Relaxed surfaces of HfSnRu2 (Fm-3m)

Miller indices refer to the conventional cell with roughly a = 6.5 Å. A slab's termination, or an adsorbate's site, needn't be the most stable one. Unless it was free, the lattice is the bulk crystal's, which may come from another functional.

A (110) slab (7 Hf, 14 Ru and 7 Sn atoms), relaxed in r2SCAN:
28
Lattice="4.5276 0 0 0 6.403 0 0 0 28.5828" pbc="T T F"
Sn 0 3.201 7.312
Hf 0 0 7.543
Ru 2.264 1.658 7.634
Ru 2.264 4.745 7.634
Ru 0 1.59 9.747
Ru 0 4.813 9.747
Sn 2.264 0 9.767
Hf 2.264 3.201 9.751
Hf 0 0 12.016
Ru 2.264 1.599 12.039
Sn 0 3.201 12.023
Ru 2.264 4.804 12.039
Sn 2.264 0 14.291
Ru 0 1.6 14.291
Hf 2.264 3.201 14.291
Ru 0 4.803 14.291
Ru 2.264 1.599 16.544
Ru 2.264 4.804 16.544
Hf 0 0 16.567
Sn 0 3.201 16.56
Sn 2.264 0 18.816
Ru 0 1.59 18.836
Hf 2.264 3.201 18.832
Ru 0 4.813 18.836
Ru 2.264 1.658 20.949
Ru 2.264 4.745 20.949
Hf 0 0 21.04
Sn 0 3.201 21.271

A (331) slab (14 Hf, 28 Ru and 14 Sn atoms), relaxed in r2SCAN:
56
Lattice="9.0552 0 0 2.2638 9.8677 0 0 0 25.2826" pbc="T T F"
Sn 4.513 3.094 7.551
Ru 2.383 1.506 8.049
Ru 6.663 1.526 8.046
Hf 2.25 9.762 8.399
Hf 6.801 9.828 8.363
Sn 2.285 6.662 8.768
Sn 6.772 6.693 8.769
Ru 4.507 8.233 8.805
Ru 9.073 8.224 8.804
Ru 4.53 5.201 9.339
Ru 9.056 5.342 9.428
Hf 2.216 3.643 9.608
Hf 6.839 3.651 9.604
Ru 9.056 2.022 10.044
Ru 4.529 2.055 10.102
Sn 2.27 0.494 10.497
Sn 6.786 0.492 10.492
Ru 2.263 8.808 10.83
Ru 6.791 8.815 10.837
Hf 4.525 7.248 11.205
Hf 9.056 7.247 11.222
Ru 2.269 5.716 11.514
Ru 6.783 5.721 11.505
Sn 4.526 4.176 11.855
Sn 9.056 4.16 11.856
Ru 2.269 2.612 12.215
Ru 6.787 2.607 12.207
Hf 9.054 1.041 12.618
Hf 4.529 1.036 12.664
Ru 4.523 9.333 13.067
Ru 9.06 9.338 13.075
Sn 2.265 7.769 13.428
Sn 6.791 7.785 13.427
Ru 4.522 6.229 13.768
Ru 9.064 6.224 13.778
Hf 2.266 4.698 14.077
Hf 6.791 4.698 14.061
Ru 9.056 3.13 14.446
Ru 4.528 3.138 14.453
Sn 2.257 1.584 14.786
Sn 6.797 1.585 14.79
Ru 9.054 0.022 15.181
Ru 4.527 0.055 15.239
Hf 4.575 8.302 15.675
Hf 9.008 8.294 15.679
Ru 6.791 6.604 15.855
Ru 2.262 6.744 15.943
Ru 2.284 3.712 16.477
Ru 6.774 3.721 16.479
Sn 4.507 5.283 16.515
Sn 9.074 5.252 16.514
Hf 9.046 2.117 16.919
Hf 4.541 2.183 16.884
Ru 2.145 0.571 17.234
Ru 6.92 0.551 17.236
Sn 2.279 8.851 17.731

A (111) slab (8 Hf, 16 Ru and 8 Sn atoms), relaxed in r2SCAN with the first 14 atoms held:
32
Lattice="4.5276 0 0 0 7.842 0 0 0 29.7871" pbc="T T F"
Hf 0 2.614 12.121
Hf 2.264 6.535 12.121
Ru 2.264 1.307 13.045
Ru 0 5.228 13.045
Sn 0 0 13.969
Sn 2.264 3.921 13.969
Ru 0 2.614 14.894
Ru 2.264 6.535 14.894
Hf 2.264 1.307 15.818
Hf 0 5.228 15.818
Ru 0 0 16.742
Ru 2.264 3.921 16.742
Sn 0 2.614 17.666
Sn 2.264 6.535 17.666
Ru 0 5.284 7.734
Hf 2.264 3.958 8.494
Hf 0 7.811 8.512
Ru 0 2.636 9.404
Ru 2.264 6.541 9.378
Sn 2.264 1.326 10.149
Sn 0 5.219 10.335
Ru 0 0.013 11.163
Ru 2.264 3.912 11.201
Ru 2.264 1.291 18.559
Ru 0 5.245 18.556
Hf 2.264 3.909 19.485
Hf 0 0.015 19.585
Ru 0 2.634 20.398
Ru 2.264 6.522 20.405
Sn 2.264 1.3 21.356
Sn 0 5.303 21.441
Ru 2.264 3.925 21.96

A (100) slab (10 Hf, 20 Ru and 10 Sn atoms), relaxed in r2SCAN:
40
Lattice="6.403 0 0 0 6.403 0 0 0 31.0075" pbc="T T F"
Ru 1.601 1.601 7.775
Ru 1.601 4.802 7.775
Sn 3.287 0 9.037
Sn 6.317 3.201 9.037
Hf 0.078 0 9.097
Hf 3.123 3.201 9.097
Ru 1.601 1.601 10.702
Ru 4.802 1.601 10.682
Ru 1.601 4.802 10.702
Ru 4.802 4.802 10.682
Hf 3.199 0 12.288
Sn 6.387 0 12.306
Hf 0.003 3.201 12.288
Sn 3.218 3.201 12.306
Ru 1.601 1.601 13.899
Ru 4.802 1.601 13.907
Ru 1.601 4.802 13.899
Ru 4.802 4.802 13.907
Hf 0.003 0 15.504
Sn 3.199 0 15.504
Sn 0.002 3.201 15.504
Hf 3.198 3.201 15.504
Ru 1.601 1.601 17.108
Ru 4.802 1.601 17.101
Ru 1.601 4.802 17.108
Ru 4.802 4.802 17.101
Hf 3.199 0 18.719
Sn 6.387 0 18.702
Hf 0.003 3.201 18.719
Sn 3.218 3.201 18.702
Ru 1.601 1.601 20.306
Ru 4.802 1.601 20.326
Ru 1.601 4.802 20.306
Ru 4.802 4.802 20.326
Hf 0.078 0 21.911
Hf 3.123 3.201 21.911
Sn 3.287 0 21.97
Sn 6.317 3.201 21.97
Ru 1.601 1.601 23.232
Ru 1.601 4.802 23.232
